Relaxed surfaces of PrGeIr (P4/nmm)

Miller indices refer to the conventional cell with roughly a = 4.2 Å, c = 7.6 Å. A slab's termination, or an adsorbate's site, needn't be the most stable one. Unless it was free, the lattice is the bulk crystal's, which may come from another functional.

A (001) slab (4 Ge, 4 Ir and 4 Pr atoms), relaxed in r2SCAN:
12
Lattice="4.1786 0 0 0 4.1786 0 0 0 27.5892" pbc="T T F"
Pr 3.134 3.134 7.804
Ge 1.045 1.045 8.649
Ir 3.134 1.045 10.093
Ir 1.045 3.134 10.093
Ge 3.134 3.134 11.563
Pr 1.045 1.045 12.429
Pr 3.134 3.134 15.161
Ge 1.045 1.045 16.027
Ir 3.134 1.045 17.496
Ir 1.045 3.134 17.496
Ge 3.134 3.134 18.94
Pr 1.045 1.045 19.785

A (111) slab (10 Ge, 10 Ir and 10 Pr atoms), relaxed in r2SCAN:
30
Lattice="5.9094 0 0 2.9547 7.9463 0 0 0 28.1923" pbc="T T F"
Ge 5.909 0.952 7.676
Pr 2.955 1.597 7.972
Ir 4.333 7.185 8.782
Ir 7.485 7.185 8.782
Pr 5.909 4.55 8.969
Ge 2.955 5.123 9.416
Ge 5.909 7.706 10.599
Pr 5.909 0.636 10.948
Ir 4.416 5.775 11.388
Ir 7.403 5.775 11.388
Pr 2.955 3.099 11.784
Ge 5.909 3.89 12.135
Ge 2.955 6.582 13.315
Pr 5.909 7.348 13.643
Ir 4.426 4.65 14.096
Ir 7.393 4.65 14.096
Pr 5.909 1.953 14.549
Ge 2.955 2.719 14.877
Ge 5.909 5.41 16.057
Pr 2.955 6.202 16.409
Ir 1.493 3.526 16.804
Ir 4.416 3.526 16.804
Pr 2.955 0.718 17.244
Ge 5.909 1.595 17.593
Ge 2.955 4.178 18.776
Pr 5.909 4.751 19.223
Ir 1.576 2.116 19.41
Ir 4.333 2.116 19.41
Pr 2.955 7.703 20.22
Ge 2.955 0.403 20.516

A (100) slab (8 Ge, 8 Ir and 8 Pr atoms), relaxed in r2SCAN:
24
Lattice="4.1786 0 0 0 7.3766 0 0 0 30.185" pbc="T T F"
Pr 1.045 1.902 7.519
Ge 1.045 6.152 7.572
Ir 3.134 7.352 7.945
Pr 3.134 5.073 9.765
Ir 1.045 0.087 9.914
Ge 3.134 1.532 9.897
Ge 1.045 5.933 11.913
Ir 3.134 0.014 11.971
Pr 1.045 2.371 11.978
Ir 1.045 0.001 14.045
Pr 3.134 5.064 14.024
Ge 3.134 1.446 14.054
Ge 1.045 5.931 16.131
Ir 3.134 7.375 16.14
Pr 1.045 2.313 16.161
Pr 3.134 5.006 18.207
Ir 1.045 7.362 18.214
Ge 3.134 1.443 18.273
Ge 1.045 5.844 20.288
Ir 3.134 7.289 20.271
Pr 1.045 2.304 20.42
Ir 1.045 0.024 22.24
Ge 3.134 1.225 22.613
Pr 3.134 5.475 22.666

A (223) slab (18 Ge, 18 Ir and 18 Pr atoms), relaxed in r2SCAN:
54
Lattice="5.9094 0 0 2.9547 17.2113 0 0 0 26.725" pbc="T T F"
Ge 5.909 0.895 7.894
Pr 2.955 1.455 8.009
Pr 5.909 13.734 8.375
Ir 4.351 16.26 8.699
Ir 7.468 16.26 8.699
Ge 2.955 8.408 8.908
Ge 2.955 14.135 8.912
Pr 5.909 8.977 9.272
Pr 5.909 3.927 9.504
Ir 1.578 6.531 9.725
Ir 4.332 6.531 9.725
Ge 2.955 4.395 10.031
Ge 5.909 16.322 10.602
Pr 2.955 11.535 10.689
Ir 4.419 14.277 10.964
Ir 7.4 14.277 10.964
Pr 2.955 17.072 11.109
Ge 5.909 12.27 11.286
Ge 5.909 6.782 11.603
Pr 2.955 2.09 12.139
Ir 1.491 4.762 12.085
Ir 4.418 4.762 12.085
Pr 2.955 7.588 12.07
Ge 5.909 2.804 12.593
Ge 2.955 14.673 13.036
Pr 5.909 9.892 13.228
Ir 4.431 12.646 13.362
Ir 7.388 12.646 13.363
Pr 5.909 15.4 13.497
Ge 2.955 10.619 13.689
Ge 2.955 5.277 14.132
Ir 1.463 3.319 14.64
Ir 4.446 3.319 14.64
Pr 5.909 5.991 14.586
Pr 5.909 0.493 14.655
Ge 2.955 1.299 15.122
Ge 5.909 13.022 15.439
Pr 2.955 8.221 15.616
Ir 4.419 11.015 15.761
Ir 7.4 11.015 15.761
Pr 2.955 13.757 16.036
Ge 5.909 8.97 16.123
Ge 5.909 3.686 16.694
Ir 1.377 1.55 17
Ir 4.532 1.55 17
Pr 2.955 4.154 17.221
Pr 5.909 16.316 17.453
Ge 2.955 11.157 17.813
Ge 2.955 16.884 17.817
Ir 1.558 9.033 18.026
Ir 4.351 9.033 18.026
Pr 5.909 11.559 18.35
Pr 5.909 6.627 18.716
Ge 2.955 7.186 18.831

A (103) slab (10 Ge, 10 Ir and 10 Pr atoms), relaxed in r2SCAN:
30
Lattice="4.1786 0 0 0 14.5451 0 0 0 27.6041" pbc="T T F"
Ge 3.134 0.541 7.995
Pr 1.045 12.737 8.247
Ir 1.045 0.855 9.213
Ge 3.134 11.294 10.004
Pr 1.045 9.066 10.265
Ir 3.134 13.779 10.329
Pr 3.134 2.282 10.559
Ir 1.045 11.971 11.286
Ge 1.045 14.525 11.556
Ge 3.134 7.686 12.033
Pr 1.045 5.457 12.277
Ir 3.134 10.18 12.296
Ir 1.045 8.379 13.294
Pr 3.134 13.122 13.342
Ge 1.045 10.891 13.564
Ge 3.134 4.073 14.04
Pr 1.045 1.842 14.262
Ir 3.134 6.585 14.31
Ir 1.045 4.784 15.308
Pr 3.134 9.507 15.327
Ge 1.045 7.278 15.572
Ge 3.134 0.439 16.048
Ir 3.134 2.993 16.318
Pr 1.045 12.682 17.045
Ir 1.045 1.185 17.276
Pr 3.134 5.898 17.339
Ge 1.045 3.67 17.6
Ir 3.134 14.109 18.391
Pr 3.134 2.227 19.357
Ge 1.045 14.423 19.609

A (101) slab (8 Ge, 8 Ir and 8 Pr atoms), relaxed in r2SCAN:
24
Lattice="4.1786 0 0 0 8.4779 0 0 0 29.7194" pbc="T T F"
Ge 3.134 4.242 7.808
Ir 1.045 5.031 8.754
Pr 1.045 2.201 9.117
Pr 3.134 6.935 9.366
Ir 3.134 4.048 10.48
Ge 1.045 5.31 11.212
Ge 3.134 1.703 11.387
Ir 1.045 2.917 12.196
Pr 1.045 8.323 12.714
Pr 3.134 4.888 13.407
Ir 3.134 1.812 13.963
Ge 1.045 3.033 14.722
Ge 3.134 7.984 14.997
Ir 1.045 0.727 15.757
Pr 1.045 6.129 16.313
Pr 3.134 2.694 17.006
Ir 3.134 8.1 17.524
Ge 1.045 0.836 18.332
Ge 3.134 5.707 18.507
Ir 1.045 6.969 19.24
Pr 1.045 4.082 20.353
Pr 3.134 0.338 20.602
Ir 3.134 5.986 20.966
Ge 1.045 6.775 21.912

A (112) slab (10 Ge, 10 Ir and 10 Pr atoms), relaxed in r2SCAN:
30
Lattice="5.9094 0 0 0 9.4517 0 0 0 25.3869" pbc="T T F"
Pr 0 3.658 7.829
Ge 2.955 8.053 7.847
Pr 0 8.583 8.148
Ge 2.955 3.985 8.412
Ir 1.565 6.111 8.424
Ir 4.344 6.111 8.424
Pr 2.955 1.261 9.927
Ge 0 6.019 10.326
Ir 1.489 3.942 10.472
Ir 4.421 3.942 10.472
Ge 0 1.912 10.578
Pr 2.955 6.711 10.912
Pr 0 8.807 12.28
Ge 2.955 4.107 12.567
Ir 1.475 2.062 12.693
Ir 4.435 2.062 12.693
Ge 2.955 0.018 12.82
Pr 0 4.769 13.107
Pr 2.955 6.866 14.475
Ge 0 2.212 14.809
Ir 1.489 0.183 14.915
Ir 4.421 0.183 14.915
Ge 0 7.557 15.061
Pr 2.955 2.864 15.459
Ge 2.955 0.14 16.975
Ir 1.565 7.466 16.963
Ir 4.344 7.466 16.963
Pr 0 4.993 17.239
Ge 2.955 5.523 17.54
Pr 0 0.466 17.558

A (113) slab (12 Ge, 12 Ir and 12 Pr atoms), relaxed in r2SCAN:
36
Lattice="5.9094 0 0 2.9547 11.532 0 0 0 26.6963" pbc="T T F"
Pr 5.909 2.583 7.993
Ge 2.955 2.852 8.57
Ge 2.955 6.953 8.783
Ir 1.568 4.931 8.987
Ir 4.342 4.93 8.987
Pr 5.909 7.383 9.213
Pr 5.909 11.53 9.701
Ge 5.909 0.477 10.392
Ir 1.495 2.476 10.625
Ir 4.415 2.476 10.625
Ge 5.909 4.547 10.854
Pr 2.955 9.133 11.389
Pr 2.955 5.104 11.552
Ge 5.909 9.672 12.174
Ir 1.479 0.177 12.455
Ir 4.43 0.177 12.455
Ge 2.955 2.22 12.714
Pr 5.91 6.844 13.344
Pr 5.909 2.769 13.353
Ge 2.955 7.393 13.982
Ir 4.43 9.437 14.241
Ir 7.389 9.437 14.241
Ge 2.955 11.473 14.522
Pr 2.955 4.51 15.145
Pr 2.955 0.481 15.307
Ge 5.909 5.066 15.842
Ir 4.415 7.138 16.071
Ir 7.404 7.138 16.071
Ge 5.91 9.137 16.304
Pr 2.955 9.615 16.995
Pr 5.909 2.231 17.483
Ir 1.568 4.683 17.71
Ir 4.342 4.683 17.71
Ge 2.955 2.661 17.914
Ge 2.955 6.762 18.126
Pr 5.909 7.03 18.703

A (102) slab (10 Ge, 10 Ir and 10 Pr atoms), relaxed in r2SCAN:
30
Lattice="4.1786 0 0 0 11.147 0 0 0 30.1849" pbc="T T F"
Ge 3.134 1.914 7.92
Pr 1.045 10.784 8.612
Ir 1.045 2.448 9.056
Pr 3.134 4.106 10.121
Ir 3.134 1.053 10.453
Ge 3.134 9.7 10.616
Pr 1.045 7.548 11.311
Ge 1.045 2.029 11.512
Ir 1.045 10.598 11.746
Ir 3.134 9.009 13.08
Ge 3.134 6.499 13.317
Pr 3.134 0.949 13.485
Pr 1.045 4.332 13.937
Ge 1.045 9.941 14.199
Ir 1.045 7.422 14.421
Ir 3.134 5.838 15.764
Ge 3.134 3.32 15.986
Pr 3.134 8.928 16.248
Pr 1.045 1.164 16.7
Ge 1.045 6.761 16.868
Ir 1.045 4.252 17.105
Ir 3.134 2.663 18.439
Ge 3.134 0.085 18.673
Pr 3.134 5.712 18.874
Ge 1.045 3.56 19.569
Ir 1.045 1.06 19.732
Pr 1.045 9.155 20.064
Ir 3.134 10.812 21.128
Pr 3.134 2.477 21.573
Ge 1.045 0.199 22.265

A (301) slab (16 Ge, 16 Ir and 16 Pr atoms), relaxed in r2SCAN:
48
Lattice="4.1786 0 0 0 22.5208 0 0 0 26.6883" pbc="T T F"
Pr 1.045 5.967 7.535
Ge 3.134 20.892 8.246
Ir 3.134 7.609 8.512
Ge 1.045 8.889 8.526
Pr 3.134 1.409 8.848
Ir 1.045 21.952 8.86
Pr 1.045 12.533 9.203
Ge 1.045 15.606 9.804
Ge 3.134 5.531 9.952
Ir 3.134 14.375 9.961
Pr 1.045 19.295 10.153
Ir 1.045 6.9 10.355
Ir 3.134 21.6 10.81
Pr 3.134 9.198 10.933
Ge 1.045 0.51 11.08
Ge 3.134 12.51 11.613
Pr 1.045 4.071 11.685
Ir 1.045 13.916 11.887
Pr 3.134 16.215 12.234
Ir 3.134 6.367 12.362
Ge 3.134 19.689 12.465
Ge 1.045 7.777 12.73
Ir 1.045 21.121 12.781
Pr 3.134 0.955 13.24
Pr 1.045 11.216 13.448
Ir 3.134 13.571 13.907
Ge 3.134 4.395 13.958
Ge 1.045 15.003 14.223
Ir 1.045 5.804 14.326
Pr 1.045 18.477 14.454
Ir 3.134 20.776 14.801
Pr 3.134 8.1 15.003
Ge 1.045 22.182 15.076
Ge 3.134 11.661 15.608
Pr 1.045 2.973 15.755
Ir 1.045 13.092 15.878
Ir 3.134 5.271 16.333
Pr 3.134 15.397 16.535
Ge 1.045 6.641 16.736
Ir 1.045 20.317 16.728
Ge 3.134 19.086 16.884
Pr 3.134 22.159 17.485
Pr 1.045 10.762 17.84
Ir 3.134 12.74 17.829
Ge 3.134 3.282 18.163
Ir 1.045 4.562 18.177
Ge 1.045 13.8 18.442
Pr 3.134 6.204 19.153

A (201) slab (12 Ge, 12 Ir and 12 Pr atoms), relaxed in r2SCAN:
36
Lattice="4.1786 0 0 0 15.3335 0 0 0 26.879" pbc="T T F"
Pr 1.045 5.504 7.59
Ge 3.134 13.708 7.901
Ir 1.045 14.687 8.634
Ir 3.134 7.071 8.666
Ge 1.045 8.359 8.732
Pr 3.134 1.335 8.833
Pr 1.045 11.915 9.602
Ge 3.134 4.925 10.004
Ir 1.045 6.291 10.466
Ir 3.134 14.106 10.535
Ge 1.045 0.148 10.974
Pr 3.134 8.579 11.133
Pr 1.045 3.454 11.74
Ge 3.134 12.029 11.942
Ir 3.134 5.696 12.456
Ir 1.045 13.383 12.46
Ge 1.045 7.087 12.86
Pr 3.134 0.262 13.214
Pr 1.045 10.516 13.665
Ge 3.134 3.692 14.019
Ir 1.045 5.083 14.423
Ir 3.134 12.729 14.418
Ge 1.045 14.084 14.937
Pr 3.134 7.325 15.139
Pr 1.045 2.2 15.746
Ge 3.134 10.631 15.904
Ir 1.045 12.006 16.344
Ir 3.134 4.488 16.413
Ge 1.045 5.853 16.875
Pr 3.134 14.197 17.277
Pr 1.045 9.444 18.046
Ge 3.134 2.42 18.146
Ir 1.045 3.708 18.213
Ir 3.134 11.425 18.245
Ge 1.045 12.405 18.978
Pr 3.134 5.275 19.289

A (203) slab (14 Ge, 14 Ir and 14 Pr atoms), relaxed in r2SCAN with the first 20 atoms held:
42
Lattice="4.1786 0 0 0 19.3598 0 0 0 28.5892" pbc="T T F"
Ir 1.045 0.886 11.906
Ir 3.134 10.566 11.906
Pr 1.045 17.121 11.992
Ge 3.134 8.105 12.556
Ge 1.045 11.675 12.848
Pr 3.134 2.659 13.413
Ir 1.045 9.213 13.499
Ir 3.134 18.893 13.499
Pr 1.045 6.088 13.584
Ge 3.134 16.432 14.149
Ge 1.045 0.642 14.441
Pr 3.134 10.986 15.005
Ir 3.134 7.861 15.091
Ir 1.045 17.541 15.091
Pr 1.045 14.415 15.176
Ge 3.134 5.399 15.741
Ge 1.045 8.969 16.033
Pr 3.134 19.313 16.597
Ir 1.045 6.508 16.683
Ir 3.134 16.188 16.683
Ge 3.134 2.911 7.815
Pr 1.045 0.679 8.812
Ir 1.045 3.539 8.876
Ge 3.134 11.148 9.313
Pr 3.134 5.303 9.817
Ir 3.134 2.292 10.416
Pr 1.045 8.923 10.365
Ir 1.045 11.806 10.37
Ge 3.134 19.177 10.946
Pr 3.134 13.576 11.248
Ge 1.045 3.408 11.356
Ge 3.134 13.666 17.233
Pr 1.045 3.498 17.342
Ge 1.045 17.256 17.643
Ir 3.134 5.268 18.219
Pr 3.134 8.151 18.224
Ir 1.045 14.782 18.173
Pr 1.045 11.771 18.772
Ge 1.045 5.926 19.276
Ir 3.134 13.535 19.713
Pr 3.134 16.395 19.777
Ge 1.045 14.163 20.774
